Relaxed structures from a DFT study of PH adsorbed on Si-terminated tetragonal MoSi2(112)

They can include metastable forms and reference structures, such as a clean host or a free molecule. Learned potentials proposed many of the starting structures, and made any amorphous part.

A slab (HMo24PSi60), relaxed in rev-vdW-DF2 with the first 48 atoms held:
86
Lattice="12.8556 0 0 -3.222 9.6417 0 0 0 22.5" pbc="T T F"
Si 3.178 3.18 6
Si 9.606 3.18 6
Si -0.039 6.394 6
Si 6.389 6.394 6
Si 3.172 9.608 6
Si 9.6 9.608 6
Si 5.609 2.397 6.673
Si 12.036 2.397 6.673
Si 2.392 5.611 6.673
Si 8.82 5.611 6.673
Si -0.825 8.825 6.673
Si 5.603 8.825 6.673
Mo 1.581 1.583 7.321
Mo 8.009 1.583 7.321
Mo 4.793 4.797 7.321
Mo 11.22 4.797 7.321
Mo 1.576 8.011 7.321
Mo 8.004 8.011 7.321
Si 3.982 0.769 7.968
Si 10.41 0.769 7.968
Si 0.765 3.983 7.968
Si 7.193 3.983 7.968
Si 3.977 7.197 7.968
Si 10.404 7.197 7.968
Si 3.196 3.199 8.641
Si 9.624 3.199 8.641
Si -0.02 6.413 8.641
Si 6.407 6.413 8.641
Si 3.191 9.627 8.641
Si 9.619 9.627 8.641
Mo 5.597 2.385 9.289
Mo 12.024 2.385 9.289
Mo 2.38 5.599 9.289
Mo 8.808 5.599 9.289
Mo -0.836 8.813 9.289
Mo 5.591 8.813 9.289
Si 1.57 1.571 9.937
Si 7.997 1.571 9.937
Si 4.781 4.785 9.937
Si 11.209 4.785 9.937
Si 1.564 7.999 9.937
Si 7.992 7.999 9.937
Si 4 0.787 10.609
Si 10.428 0.787 10.609
Si 0.784 4.001 10.609
Si 7.212 4.001 10.609
Si 3.995 7.215 10.609
Si 10.423 7.215 10.609
Mo 3.188 3.19 11.273
Mo 9.616 3.185 11.261
Mo -0.027 6.399 11.262
Mo 6.398 6.4 11.263
Mo 3.182 9.615 11.264
Mo 9.609 9.62 11.266
Si 2.378 5.618 11.848
Si 8.827 5.614 11.85
Si 5.601 8.831 11.845
Si 5.606 2.403 11.85
Si 12.039 2.411 11.872
Si -0.829 8.837 11.852
Si 1.582 1.571 12.733
Si 8.023 1.566 12.726
Si 4.824 4.786 12.709
Si 11.234 4.767 12.742
Si 1.596 7.999 12.718
Si 8.014 7.987 12.721
Mo 4.023 0.809 13.174
Mo 10.444 0.806 13.166
Mo 0.816 4.032 13.211
Mo 7.24 4.026 13.171
Mo -2.403 7.231 13.17
Mo 4.031 7.25 13.173
Si 0.02 6.357 13.844
Si 9.655 9.532 13.85
Si 3.218 3.124 13.87
Si 9.654 3.139 13.862
Si 6.442 6.36 13.864
Si 3.214 9.567 13.864
Si 5.878 2.273 14.32
Si 2.717 5.468 14.295
Si 9.068 5.495 14.328
Si -0.54 8.679 14.331
Si 5.86 8.716 14.316
Si -0.577 2.138 14.385
P 0.221 3.563 15.84
H 1.318 2.68 16.159

A slab (HMo24PSi60), relaxed in rev-vdW-DF2 with the first 48 atoms held:
86
Lattice="12.8556 0 0 -3.222 9.6417 0 0 0 22.5" pbc="T T F"
Si 3.178 3.18 6
Si 9.606 3.18 6
Si -0.039 6.394 6
Si 6.389 6.394 6
Si 3.172 9.608 6
Si 9.6 9.608 6
Si 5.609 2.397 6.673
Si 12.036 2.397 6.673
Si 2.392 5.611 6.673
Si 8.82 5.611 6.673
Si -0.825 8.825 6.673
Si 5.603 8.825 6.673
Mo 1.581 1.583 7.321
Mo 8.009 1.583 7.321
Mo 4.793 4.797 7.321
Mo 11.22 4.797 7.321
Mo 1.576 8.011 7.321
Mo 8.004 8.011 7.321
Si 3.982 0.769 7.968
Si 10.41 0.769 7.968
Si 0.765 3.983 7.968
Si 7.193 3.983 7.968
Si 3.977 7.197 7.968
Si 10.404 7.197 7.968
Si 3.196 3.199 8.641
Si 9.624 3.199 8.641
Si -0.02 6.413 8.641
Si 6.407 6.413 8.641
Si 3.191 9.627 8.641
Si 9.619 9.627 8.641
Mo 5.597 2.385 9.289
Mo 12.024 2.385 9.289
Mo 2.38 5.599 9.289
Mo 8.808 5.599 9.289
Mo -0.836 8.813 9.289
Mo 5.591 8.813 9.289
Si 1.57 1.571 9.937
Si 7.997 1.571 9.937
Si 4.781 4.785 9.937
Si 11.209 4.785 9.937
Si 1.564 7.999 9.937
Si 7.992 7.999 9.937
Si 4 0.787 10.609
Si 10.428 0.787 10.609
Si 0.784 4.001 10.609
Si 7.212 4.001 10.609
Si 3.995 7.215 10.609
Si 10.423 7.215 10.609
Mo 3.189 3.184 11.263
Mo 9.615 3.186 11.264
Mo -0.029 6.406 11.267
Mo 6.398 6.4 11.265
Mo 3.181 9.618 11.277
Mo 9.611 9.612 11.258
Si 5.592 2.407 11.848
Si 8.817 5.617 11.845
Si 12.044 2.399 11.851
Si 2.389 5.622 11.851
Si -0.822 8.838 11.873
Si 5.603 8.829 11.85
Si 1.593 1.551 12.728
Si 8.046 1.57 12.697
Si 4.814 4.781 12.721
Si 11.233 4.772 12.717
Si 1.574 7.996 12.739
Si 8.017 7.992 12.725
Mo 4.029 0.819 13.209
Mo 10.457 0.809 13.17
Mo 0.816 4.017 13.172
Mo 7.249 4.035 13.174
Mo -2.414 7.233 13.167
Mo 4.021 7.234 13.173
Si 3.23 3.133 13.845
Si 9.661 3.14 13.866
Si 0.013 6.316 13.852
Si 6.432 6.351 13.867
Si 3.216 9.541 13.874
Si 9.645 9.562 13.858
Si 5.965 2.235 14.289
Si -0.554 2.268 14.331
Si 2.692 5.454 14.327
Si 9.086 5.495 14.314
Si 5.875 8.699 14.32
Si -0.576 8.563 14.39
P 3.56 0.285 15.839
H 2.329 1.016 16.011

A slab (HMo24PSi60), relaxed in rev-vdW-DF2 with the first 48 atoms held:
86
Lattice="12.8556 0 0 -3.222 9.6417 0 0 0 22.5" pbc="T T F"
Si 3.178 3.18 6
Si 9.606 3.18 6
Si -0.039 6.394 6
Si 6.389 6.394 6
Si 3.172 9.608 6
Si 9.6 9.608 6
Si 5.609 2.397 6.673
Si 12.036 2.397 6.673
Si 2.392 5.611 6.673
Si 8.82 5.611 6.673
Si -0.825 8.825 6.673
Si 5.603 8.825 6.673
Mo 1.581 1.583 7.321
Mo 8.009 1.583 7.321
Mo 4.793 4.797 7.321
Mo 11.22 4.797 7.321
Mo 1.576 8.011 7.321
Mo 8.004 8.011 7.321
Si 3.982 0.769 7.968
Si 10.41 0.769 7.968
Si 0.765 3.983 7.968
Si 7.193 3.983 7.968
Si 3.977 7.197 7.968
Si 10.404 7.197 7.968
Si 3.196 3.199 8.641
Si 9.624 3.199 8.641
Si -0.02 6.413 8.641
Si 6.407 6.413 8.641
Si 3.191 9.627 8.641
Si 9.619 9.627 8.641
Mo 5.597 2.385 9.289
Mo 12.024 2.385 9.289
Mo 2.38 5.599 9.289
Mo 8.808 5.599 9.289
Mo -0.836 8.813 9.289
Mo 5.591 8.813 9.289
Si 1.57 1.571 9.937
Si 7.997 1.571 9.937
Si 4.781 4.785 9.937
Si 11.209 4.785 9.937
Si 1.564 7.999 9.937
Si 7.992 7.999 9.937
Si 4 0.787 10.609
Si 10.428 0.787 10.609
Si 0.784 4.001 10.609
Si 7.212 4.001 10.609
Si 3.995 7.215 10.609
Si 10.423 7.215 10.609
Mo 3.193 3.192 11.264
Mo 9.611 3.199 11.312
Mo -0.029 6.4 11.268
Mo 6.401 6.4 11.282
Mo 3.183 9.622 11.265
Mo 9.61 9.621 11.258
Si 5.623 2.39 11.844
Si -0.818 8.828 11.848
Si 12.04 2.401 11.858
Si 2.398 5.603 11.854
Si 8.827 5.6 11.909
Si 5.595 8.826 11.858
Si 8.004 8.041 12.604
Si 1.584 1.574 12.69
Si 7.994 1.583 12.749
Si 4.783 4.808 12.708
Si 11.229 4.821 12.732
Si 1.573 8.016 12.712
Mo 4.008 0.796 13.157
Mo 10.466 0.773 13.159
Mo 0.804 4.019 13.163
Mo 7.214 4.025 13.217
Mo 4.019 7.236 13.178
Mo -2.418 7.257 13.154
Si 6.378 0.025 13.869
Si 9.77 3.067 13.873
Si 3.109 3.226 13.862
Si -0.066 6.42 13.862
Si 6.346 6.411 13.874
Si 9.612 9.589 13.856
Si 5.395 2.611 14.296
Si 2.307 5.812 14.343
Si -0.794 8.897 14.34
Si 5.522 9.005 14.35
Si -0.596 2.288 14.351
Si 8.652 6.06 14.422
H 7.287 3.673 15.235
P 8.723 4.095 15.572

A slab (HMo24PSi60), relaxed in rev-vdW-DF2 with the first 48 atoms held:
86
Lattice="12.8556 0 0 -3.222 9.6417 0 0 0 22.5" pbc="T T F"
Si 3.178 3.18 6
Si 9.606 3.18 6
Si -0.039 6.394 6
Si 6.389 6.394 6
Si 3.172 9.608 6
Si 9.6 9.608 6
Si 5.609 2.397 6.673
Si 12.036 2.397 6.673
Si 2.392 5.611 6.673
Si 8.82 5.611 6.673
Si -0.825 8.825 6.673
Si 5.603 8.825 6.673
Mo 1.581 1.583 7.321
Mo 8.009 1.583 7.321
Mo 4.793 4.797 7.321
Mo 11.22 4.797 7.321
Mo 1.576 8.011 7.321
Mo 8.004 8.011 7.321
Si 3.982 0.769 7.968
Si 10.41 0.769 7.968
Si 0.765 3.983 7.968
Si 7.193 3.983 7.968
Si 3.977 7.197 7.968
Si 10.404 7.197 7.968
Si 3.196 3.199 8.641
Si 9.624 3.199 8.641
Si -0.02 6.413 8.641
Si 6.407 6.413 8.641
Si 3.191 9.627 8.641
Si 9.619 9.627 8.641
Mo 5.597 2.385 9.289
Mo 12.024 2.385 9.289
Mo 2.38 5.599 9.289
Mo 8.808 5.599 9.289
Mo -0.836 8.813 9.289
Mo 5.591 8.813 9.289
Si 1.57 1.571 9.937
Si 7.997 1.571 9.937
Si 4.781 4.785 9.937
Si 11.209 4.785 9.937
Si 1.564 7.999 9.937
Si 7.992 7.999 9.937
Si 4 0.787 10.609
Si 10.428 0.787 10.609
Si 0.784 4.001 10.609
Si 7.212 4.001 10.609
Si 3.995 7.215 10.609
Si 10.423 7.215 10.609
Mo 3.19 3.194 11.27
Mo 9.618 3.197 11.282
Mo -0.027 6.397 11.253
Mo 6.412 6.402 11.314
Mo 3.179 9.627 11.26
Mo 9.605 9.616 11.265
Si -0.826 8.83 11.848
Si 5.609 2.404 11.856
Si 12.034 2.392 11.857
Si 2.393 5.608 11.854
Si 8.812 5.617 11.91
Si 5.605 8.832 11.858
Si -1.586 4.797 12.613
Si 1.586 1.575 12.716
Si 7.997 1.597 12.688
Si 4.78 4.796 12.749
Si 1.552 8.003 12.711
Si 8.028 8.027 12.726
Mo 4.005 0.792 13.15
Mo 10.444 0.815 13.165
Mo 0.8 4.021 13.177
Mo 7.237 3.997 13.217
Mo -2.391 7.228 13.153
Mo 3.984 7.254 13.161
Si 3.158 9.633 13.849
Si 9.623 3.134 13.872
Si 3.189 3.213 13.869
Si -0.037 6.388 13.852
Si 6.272 6.547 13.87
Si 9.641 9.573 13.863
Si -0.621 2.293 14.341
Si 5.574 2.388 14.344
Si -0.701 8.8 14.344
Si 9.271 5.44 14.415
Si 2.383 5.718 14.352
Si 5.5 9.046 14.353
H 6.898 4.086 15.244
P 7.311 5.524 15.575

A slab (HMo24PSi60), relaxed in rev-vdW-DF2 with the first 48 atoms held:
86
Lattice="12.8556 0 0 -3.222 9.6417 0 0 0 22.5" pbc="T T F"
Si 3.178 3.18 6
Si 9.606 3.18 6
Si -0.039 6.394 6
Si 6.389 6.394 6
Si 3.172 9.608 6
Si 9.6 9.608 6
Si 5.609 2.397 6.673
Si 12.036 2.397 6.673
Si 2.392 5.611 6.673
Si 8.82 5.611 6.673
Si -0.825 8.825 6.673
Si 5.603 8.825 6.673
Mo 1.581 1.583 7.321
Mo 8.009 1.583 7.321
Mo 4.793 4.797 7.321
Mo 11.22 4.797 7.321
Mo 1.576 8.011 7.321
Mo 8.004 8.011 7.321
Si 3.982 0.769 7.968
Si 10.41 0.769 7.968
Si 0.765 3.983 7.968
Si 7.193 3.983 7.968
Si 3.977 7.197 7.968
Si 10.404 7.197 7.968
Si 3.196 3.199 8.641
Si 9.624 3.199 8.641
Si -0.02 6.413 8.641
Si 6.407 6.413 8.641
Si 3.191 9.627 8.641
Si 9.619 9.627 8.641
Mo 5.597 2.385 9.289
Mo 12.024 2.385 9.289
Mo 2.38 5.599 9.289
Mo 8.808 5.599 9.289
Mo -0.836 8.813 9.289
Mo 5.591 8.813 9.289
Si 1.57 1.571 9.937
Si 7.997 1.571 9.937
Si 4.781 4.785 9.937
Si 11.209 4.785 9.937
Si 1.564 7.999 9.937
Si 7.992 7.999 9.937
Si 4 0.787 10.609
Si 10.428 0.787 10.609
Si 0.784 4.001 10.609
Si 7.212 4.001 10.609
Si 3.995 7.215 10.609
Si 10.423 7.215 10.609
Mo 3.18 3.191 11.26
Mo 9.625 3.191 11.279
Mo -0.025 6.398 11.257
Mo 6.417 6.421 11.327
Mo 3.177 9.616 11.259
Mo 9.608 9.622 11.261
Si 12.033 2.397 11.848
Si -0.817 8.829 11.841
Si 5.603 2.392 11.855
Si 2.394 5.607 11.851
Si 8.81 5.618 11.891
Si 5.609 8.821 11.853
Si 1.574 1.576 12.723
Si 7.981 1.585 12.72
Si 4.76 4.779 12.72
Si 11.239 4.799 12.69
Si 1.565 8.007 12.721
Si 8.03 8.043 12.668
Mo 7.21 3.99 13.128
Mo -2.391 7.233 13.147
Mo 4.014 0.809 13.178
Mo 10.444 0.81 13.177
Mo 0.797 4.021 13.175
Mo 4.014 7.239 13.173
Si 6.342 0.013 13.854
Si 3.157 3.21 13.864
Si 9.596 3.183 13.87
Si 6.281 6.31 13.939
Si -0.046 6.412 13.856
Si 9.597 9.588 13.864
Si -0.706 2.377 14.325
Si 5.55 2.59 14.349
Si 2.351 5.767 14.34
Si -0.817 8.897 14.316
Si 5.45 9.082 14.311
Si 9.023 5.542 14.385
P 7.459 6.232 15.897
H 7.885 7.598 16.097
